Relaxed surfaces of NiAu17Ag6 (Immm)

Miller indices refer to the conventional cell with roughly a = 5.8 Å, b = 17.4 Å, c = 8.2 Å. A slab's termination, or an adsorbate's site, needn't be the most stable one. Unless it was free, the lattice is the bulk crystal's, which may come from another functional.

A (101) slab (12 Ag, 34 Au and 2 Ni atoms), relaxed in RPBE with the first 24 atoms held:
48
Lattice="10.2174 0 0 -5.1087 8.8696 0 0 0 21.6933" pbc="T T F"
Ag 8.481 0 5.927
Au 0.91 1.43 5.921
Au 5.849 1.451 5.943
Au 3.392 2.902 5.906
Ag 8.483 2.954 5.937
Au 0.827 4.429 5.941
Au 5.935 4.44 5.941
Ag 3.375 5.916 5.937
Au -1.717 5.967 5.906
Au -4.198 7.44 5.921
Au 0.74 7.419 5.943
Ni 3.407 0 6.201
Au 2.57 1.444 8.328
Au -2.538 7.425 8.328
Au 5.092 0 8.375
Ag 10.201 0 8.375
Au 7.614 1.444 8.423
Au -0.017 2.917 8.375
Ag 5.092 2.986 8.375
Au 2.538 4.435 8.375
Au 7.647 4.435 8.375
Ag -0.017 5.883 8.375
Au 5.092 5.953 8.375
Au 2.505 7.425 8.423
Ag 1.708 0 10.781
Ni 6.795 0 10.769
Au 4.298 1.44 10.76
Au 9.304 1.456 10.777
Ag 1.698 2.935 10.762
Au 6.808 2.917 10.776
Au -0.866 4.428 10.772
Au 4.243 4.441 10.772
Ag -3.411 5.934 10.762
Au 1.7 5.952 10.776
Au -0.811 7.429 10.76
Au 4.195 7.414 10.777
Au 8.477 0 13.125
Au 5.98 1.443 13.124
Au 0.871 7.427 13.124
Au 0.85 1.474 13.21
Au 3.4 2.942 13.185
Au 0.851 4.433 13.191
Au 5.959 4.437 13.191
Au -1.709 5.928 13.185
Au -4.259 7.396 13.21
Ag 3.392 0 13.288
Ag -1.701 2.975 13.278
Ag 3.408 5.894 13.278

A (101) slab with CO2H added as an adsorbate (12 Ag, 34 Au, 1 C, 1 H, 2 Ni and 2 O atoms), relaxed in RPBE with the first 24 atoms held:
52
Lattice="10.2174 0 0 -5.1087 8.8696 0 0 0 21.6933" pbc="T T F"
Ag 3.39 0 5.903
Ag -1.703 2.978 5.905
Ag 3.406 5.892 5.905
Au 8.476 0 6.035
Au 0.846 1.472 5.963
Au 3.399 2.939 5.994
Au 0.849 4.433 5.986
Au 5.958 4.437 5.986
Au -1.71 5.93 5.994
Au 5.955 7.398 5.963
Au 5.981 1.442 6.056
Au 0.872 7.428 6.056
Ag 1.692 0 8.408
Ni 6.801 0 8.408
Au 4.302 1.444 8.423
Au 9.299 1.444 8.393
Ag 1.692 2.929 8.408
Au 6.801 2.919 8.408
Au -0.862 4.435 8.408
Au 4.246 4.435 8.408
Ag -3.417 5.941 8.408
Au 1.692 5.95 8.408
Au -0.807 7.425 8.423
Au 4.19 7.425 8.393
Au 5.108 0.003 10.776
Ag 10.195 0.003 10.829
Au 2.584 1.441 10.849
Au 7.608 1.447 10.78
Au -0.028 2.917 10.791
Ag 5.092 2.995 10.818
Au 2.533 4.439 10.79
Au 7.642 4.439 10.794
Ag -0.021 5.881 10.804
Au 5.085 5.966 10.8
Au -2.531 7.427 10.822
Au 2.507 7.432 10.77
Au 5.816 1.449 13.227
Au 0.845 1.48 13.199
Au 3.379 2.982 13.214
Ag 8.456 2.961 13.245
Au 0.811 4.446 13.228
Au 5.929 4.45 13.235
Au -1.728 5.942 13.236
Ag 3.375 5.939 13.243
Au -4.198 7.447 13.233
Au 0.756 7.409 13.2
Ag 8.467 0.01 13.263
Ni -1.708 8.806 13.313
C 3.306 0.069 15.218
H -0.734 7.382 15.389
O 2.683 0.981 15.726
O -1.172 8.019 15.995

A (101) slab with CO2H added as an adsorbate (12 Ag, 34 Au, 1 C, 1 H, 2 Ni and 2 O atoms), relaxed in RPBE with the first 24 atoms held:
52
Lattice="10.2174 0 0 -5.1087 8.8696 0 0 0 21.6933" pbc="T T F"
Ag 8.481 0 5.927
Au 0.91 1.43 5.921
Au 5.849 1.451 5.943
Au 3.392 2.902 5.906
Ag 8.483 2.954 5.937
Au 0.827 4.429 5.941
Au 5.935 4.44 5.941
Ag 3.375 5.916 5.937
Au -1.717 5.967 5.906
Au -4.198 7.44 5.921
Au 0.74 7.419 5.943
Ni 3.407 0 6.201
Au 2.57 1.444 8.328
Au -2.538 7.425 8.328
Au 5.092 0 8.375
Ag 10.201 0 8.375
Au 7.614 1.444 8.423
Au -0.017 2.917 8.375
Ag 5.092 2.986 8.375
Au 2.538 4.435 8.375
Au 7.647 4.435 8.375
Ag -0.017 5.883 8.375
Au 5.092 5.953 8.375
Au 2.505 7.425 8.423
Au 4.312 1.444 10.749
Ag -3.398 5.937 10.75
Au -0.803 7.426 10.745
Ag 1.708 0.003 10.78
Ni 6.811 0.002 10.759
Au 9.275 1.419 10.844
Ag 1.712 2.933 10.753
Au 6.821 2.921 10.77
Au -0.85 4.403 10.769
Au 4.259 4.468 10.769
Au 1.713 5.95 10.77
Au 4.161 7.455 10.855
Au 6.013 1.446 13.087
Au 0.904 7.437 13.072
Au 0.951 1.505 13.196
Au 3.453 2.951 13.18
Au 0.89 4.44 13.181
Au 5.997 4.435 13.182
Au -1.655 5.921 13.177
Au -4.155 7.369 13.187
Ag 3.453 0.003 13.278
Au 8.594 0.021 13.338
Ag -1.662 3.01 13.277
Ag 3.446 5.865 13.279
C 3.463 8.794 15.44
O 8.618 1.161 16.03
O 3.411 7.765 16.08
H 8.595 1.006 17.001

A (101) slab (12 Ag, 34 Au and 2 Ni atoms), relaxed in RPBE with the first 24 atoms held:
48
Lattice="10.2174 0 0 -5.1087 8.8696 0 0 0 21.6933" pbc="T T F"
Ag 3.39 0 5.903
Ag -1.703 2.978 5.905
Ag 3.406 5.892 5.905
Au 8.476 0 6.035
Au 0.846 1.472 5.963
Au 3.399 2.939 5.994
Au 0.849 4.433 5.986
Au 5.958 4.437 5.986
Au -1.71 5.93 5.994
Au 5.955 7.398 5.963
Au 5.981 1.442 6.056
Au 0.872 7.428 6.056
Ag 1.692 0 8.408
Ni 6.801 0 8.408
Au 4.302 1.444 8.423
Au 9.299 1.444 8.393
Ag 1.692 2.929 8.408
Au 6.801 2.919 8.408
Au -0.862 4.435 8.408
Au 4.246 4.435 8.408
Ag -3.417 5.941 8.408
Au 1.692 5.95 8.408
Au -0.807 7.425 8.423
Au 4.19 7.425 8.393
Au 5.132 -0.001 10.767
Ag 10.202 -0.001 10.836
Au 7.629 1.444 10.783
Au 2.572 1.467 10.798
Au -0.022 2.915 10.806
Ag 5.1 2.992 10.826
Au 2.542 4.439 10.803
Au 7.651 4.43 10.803
Ag -0.009 5.876 10.827
Au 5.087 5.954 10.806
Au -2.537 7.401 10.798
Au 2.52 7.424 10.783
Ni -1.697 8.867 12.925
Au 0.932 1.428 13.24
Au 5.851 1.443 13.228
Ag 8.492 2.955 13.249
Au 0.836 4.423 13.241
Au 5.945 4.444 13.24
Ag 3.383 5.911 13.249
Au -4.176 7.438 13.24
Au 0.743 7.424 13.229
Au 3.4 2.894 13.255
Au -1.709 5.973 13.256
Ag 3.382 8.868 13.273

A (101) slab with CO2H added as an adsorbate (12 Ag, 34 Au, 1 C, 1 H, 2 Ni and 2 O atoms), relaxed in RPBE with the first 24 atoms held:
52
Lattice="10.2174 0 0 -5.1087 8.8696 0 0 0 21.6933" pbc="T T F"
Ag 3.39 0 5.903
Ag -1.703 2.978 5.905
Ag 3.406 5.892 5.905
Au 8.476 0 6.035
Au 0.846 1.472 5.963
Au 3.399 2.939 5.994
Au 0.849 4.433 5.986
Au 5.958 4.437 5.986
Au -1.71 5.93 5.994
Au 5.955 7.398 5.963
Au 5.981 1.442 6.056
Au 0.872 7.428 6.056
Ag 1.692 0 8.408
Ni 6.801 0 8.408
Au 4.302 1.444 8.423
Au 9.299 1.444 8.393
Ag 1.692 2.929 8.408
Au 6.801 2.919 8.408
Au -0.862 4.435 8.408
Au 4.246 4.435 8.408
Ag -3.417 5.941 8.408
Au 1.692 5.95 8.408
Au -0.807 7.425 8.423
Au 4.19 7.425 8.393
Au 5.078 0.013 10.808
Ag 10.189 0.011 10.84
Au 7.604 1.449 10.767
Au -0.021 2.893 10.839
Ag 5.092 3 10.804
Au 7.645 4.44 10.788
Au 2.526 4.45 10.787
Ag -0.028 5.885 10.806
Au 5.074 5.964 10.775
Au -2.534 7.431 10.83
Au 2.491 7.444 10.76
Au 2.563 1.454 10.855
Ni 3.362 0 13.13
Ag 8.441 0.018 13.244
Au 0.857 1.499 13.234
Au 5.858 1.495 13.209
Au 3.41 3.014 13.193
Ag 8.456 2.98 13.249
Au 0.822 4.492 13.226
Au 5.936 4.456 13.244
Au -1.725 5.939 13.231
Ag 3.366 5.953 13.244
Au 0.749 7.425 13.207
Au 5.959 7.384 13.176
O 3.267 0.067 15.072
O 1.306 1.177 15.542
C 2.37 0.569 15.833
H 2.581 0.439 16.916

A (101) slab with CO2H added as an adsorbate (12 Ag, 34 Au, 1 C, 1 H, 2 Ni and 2 O atoms), relaxed in RPBE with the first 24 atoms held:
52
Lattice="10.2174 0 0 -5.1087 8.8696 0 0 0 21.6933" pbc="T T F"
Ag 3.39 0 5.903
Ag -1.703 2.978 5.905
Ag 3.406 5.892 5.905
Au 8.476 0 6.035
Au 0.846 1.472 5.963
Au 3.399 2.939 5.994
Au 0.849 4.433 5.986
Au 5.958 4.437 5.986
Au -1.71 5.93 5.994
Au 5.955 7.398 5.963
Au 5.981 1.442 6.056
Au 0.872 7.428 6.056
Ag 1.692 0 8.408
Ni 6.801 0 8.408
Au 4.302 1.444 8.423
Au 9.299 1.444 8.393
Ag 1.692 2.929 8.408
Au 6.801 2.919 8.408
Au -0.862 4.435 8.408
Au 4.246 4.435 8.408
Ag -3.417 5.941 8.408
Au 1.692 5.95 8.408
Au -0.807 7.425 8.423
Au 4.19 7.425 8.393
Au 5.153 0.005 10.741
Au 7.656 1.429 10.82
Au 2.577 1.477 10.774
Au -0.013 2.912 10.795
Ag 5.104 2.999 10.809
Au 7.654 4.425 10.786
Ag -0.002 5.869 10.813
Au -2.521 7.398 10.78
Au 2.538 7.416 10.827
Au 2.567 4.478 10.851
Au 5.082 5.965 10.85
Ag 5.085 8.867 10.86
Ni 3.399 0.031 12.905
Au 0.957 1.459 13.212
Au 5.817 1.45 13.195
Au 3.403 2.901 13.239
Ag 8.504 2.952 13.247
Au 0.812 4.422 13.226
Au 5.975 4.41 13.216
Au 0.64 7.431 13.176
Au -4.078 7.472 13.206
Ag 8.474 0.008 13.331
Au -1.72 5.91 13.266
Ag 3.393 5.912 13.342
O 3.431 6.291 15.598
O 3.364 8.587 15.595
C 3.403 7.439 16.132
H 3.412 7.443 17.246

A (101) slab with CO2H added as an adsorbate (12 Ag, 34 Au, 1 C, 1 H, 2 Ni and 2 O atoms), relaxed in RPBE with the first 24 atoms held:
52
Lattice="10.2174 0 0 -5.1087 8.8696 0 0 0 21.6933" pbc="T T F"
Ag 3.39 0 5.903
Ag -1.703 2.978 5.905
Ag 3.406 5.892 5.905
Au 8.476 0 6.035
Au 0.846 1.472 5.963
Au 3.399 2.939 5.994
Au 0.849 4.433 5.986
Au 5.958 4.437 5.986
Au -1.71 5.93 5.994
Au 5.955 7.398 5.963
Au 5.981 1.442 6.056
Au 0.872 7.428 6.056
Ag 1.692 0 8.408
Ni 6.801 0 8.408
Au 4.302 1.444 8.423
Au 9.299 1.444 8.393
Ag 1.692 2.929 8.408
Au 6.801 2.919 8.408
Au -0.862 4.435 8.408
Au 4.246 4.435 8.408
Ag -3.417 5.941 8.408
Au 1.692 5.95 8.408
Au -0.807 7.425 8.423
Au 4.19 7.425 8.393
Au 5.088 0 10.804
Ag 10.186 0 10.827
Au 2.575 1.445 10.838
Au 7.605 1.441 10.765
Au -0.027 2.903 10.803
Ag 5.087 2.996 10.81
Au 2.533 4.438 10.79
Au 7.642 4.432 10.79
Ag -0.022 5.873 10.81
Au 5.082 5.967 10.803
Au -2.534 7.424 10.838
Au 2.496 7.429 10.765
Ni 3.38 0 13.126
Ag 8.438 0 13.239
Au 0.857 1.477 13.198
Au 5.871 1.483 13.199
Au 3.392 2.958 13.225
Au 0.827 4.433 13.244
Au 5.935 4.436 13.244
Au -1.716 5.912 13.225
Au -4.252 7.392 13.198
Au 0.762 7.386 13.199
Ag 8.473 2.955 13.25
Ag 3.365 5.915 13.25
O 3.402 0 15.056
O 1.166 0 15.58
C 2.388 0 15.85
H 2.686 0 16.922
